Relaxed crystal structures

RbScTe2 (P-3m1), relaxed in r2SCAN+rVV10:
{"group": "P-3m1", "cell": {"a": 4.282, "c": 8.531}, "sites": [["Rb", "1b", 0, 0, 0.5], ["Sc", "1a", 0, 0, 0], ["Te", "2d", "1/3", "2/3", 0.1904]]}

RbSc3Te5 (C2/m), relaxed in r2SCAN+rVV10:
{"group": "C2/m", "cell": {"a": 22.728, "b": 4.18, "c": 14.541, "beta": 122.92}, "sites": [["Rb", "4i", 0.7532, 0, 0.1671], ["Sc", "2a", 0, 0, 0], ["Sc", "2c", 0, 0, 0.5], ["Sc", "4i", 0.4769, 0, 0.2233], ["Sc", "4i", 0.6696, 0, 0.392], ["Te", "4i", 0.105, 0, 0.9332], ["Te", "4i", 0.5785, 0, 0.1549], ["Te", "4i", 0.0745, 0, 0.3879], ["Te", "4i", 0.5887, 0, 0.6552], ["Te", "4i", 0.25, 0, 0.3757]]}

RbCrTe2 (R-3m), relaxed in r2SCAN+rVV10:
{"group": "R-3m", "cell": {"a": 4.151, "c": 24.549}, "sites": [["Rb", "3a", 0, 0, 0], ["Cr", "3b", 0, 0, 0.5], ["Te", "6c", 0, 0, 0.2249]]}

RbCrTe2 (R-3m), relaxed in r2SCANh:
{"group": "R-3m", "cell": {"a": 4.178, "c": 24.744}, "sites": [["Rb", "3a", 0, 0, 0], ["Cr", "3b", 0, 0, 0.5], ["Te", "6c", 0, 0, 0.2247]]}

RbScTe2 (R-3m), relaxed in r2SCAN+rVV10:
{"group": "R-3m", "cell": {"a": 4.292, "c": 50.765}, "sites": [["Rb", "6c", 0, 0, 0.0839], ["Sc", "3a", 0, 0, 0], ["Sc", "3b", 0, 0, 0.5], ["Te", "6c", 0, 0, 0.3652], ["Te", "6c", 0, 0, 0.1984]]}

RbScTe2 (R-3m), relaxed in r2SCAN+rVV10:
{"group": "R-3m", "cell": {"a": 4.287, "c": 101.603}, "sites": [["Rb", "6c", 0, 0, 0.042], ["Rb", "6c", 0, 0, 0.2081], ["Sc", "3a", 0, 0, 0], ["Sc", "6c", 0, 0, 0.25], ["Sc", "3b", 0, 0, 0.5], ["Te", "6c", 0, 0, 0.3493], ["Te", "6c", 0, 0, 0.4008], ["Te", "6c", 0, 0, 0.0993], ["Te", "6c", 0, 0, 0.1508]]}

RbScTe2 (R-3m), relaxed in r2SCANh:
{"group": "R-3m", "cell": {"a": 4.317, "c": 102.093}, "sites": [["Rb", "6c", 0, 0, 0.0419], ["Rb", "6c", 0, 0, 0.2081], ["Sc", "3a", 0, 0, 0], ["Sc", "6c", 0, 0, 0.25], ["Sc", "3b", 0, 0, 0.5], ["Te", "6c", 0, 0, 0.3491], ["Te", "6c", 0, 0, 0.4009], ["Te", "6c", 0, 0, 0.0991], ["Te", "6c", 0, 0, 0.1509]]}

RbScTe2 (R-3m), relaxed in r2SCANh:
{"group": "R-3m", "cell": {"a": 4.328, "c": 25.297}, "sites": [["Rb", "3a", 0, 0, 0], ["Sc", "3b", 0, 0, 0.5], ["Te", "6c", 0, 0, 0.2299]]}

Rb4Hf3Te8 (R-3m), relaxed in r2SCAN+rVV10:
{"group": "R-3m", "cell": {"a": 8.529, "c": 24.991}, "sites": [["Rb", "3a", 0, 0, 0], ["Rb", "9e", 0.5, 0, 0], ["Hf", "9d", 0.5, 0, 0.5], ["Te", "6c", 0, 0, 0.2318], ["Te", "18h", 0.5033, 0.4967, 0.2285]]}

RbRhTe2 (R-3m), relaxed in r2SCAN:
{"group": "R-3m", "cell": {"a": 4.132, "c": 23.966}, "sites": [["Rb", "3a", 0, 0, 0], ["Rh", "3b", 0, 0, 0.5], ["Te", "6c", 0, 0, 0.2203]]}

RbScTe2 (R-3m), relaxed in r2SCAN+rVV10:
{"group": "R-3m", "cell": {"a": 4.287, "c": 203.316}, "sites": [["Rb", "6c", 0, 0, 0.021], ["Rb", "6c", 0, 0, 0.396], ["Rb", "6c", 0, 0, 0.771], ["Rb", "6c", 0, 0, 0.146], ["Sc", "3a", 0, 0, 0], ["Sc", "6c", 0, 0, 0.375], ["Sc", "6c", 0, 0, 0.75], ["Sc", "6c", 0, 0, 0.125], ["Sc", "3b", 0, 0, 0.5], ["Te", "6c", 0, 0, 0.6746], ["Te", "6c", 0, 0, 0.7004], ["Te", "6c", 0, 0, 0.0496], ["Te", "6c", 0, 0, 0.0754], ["Te", "6c", 0, 0, 0.4246], ["Te", "6c", 0, 0, 0.4504], ["Te", "6c", 0, 0, 0.7996], ["Te", "6c", 0, 0, 0.8254]]}
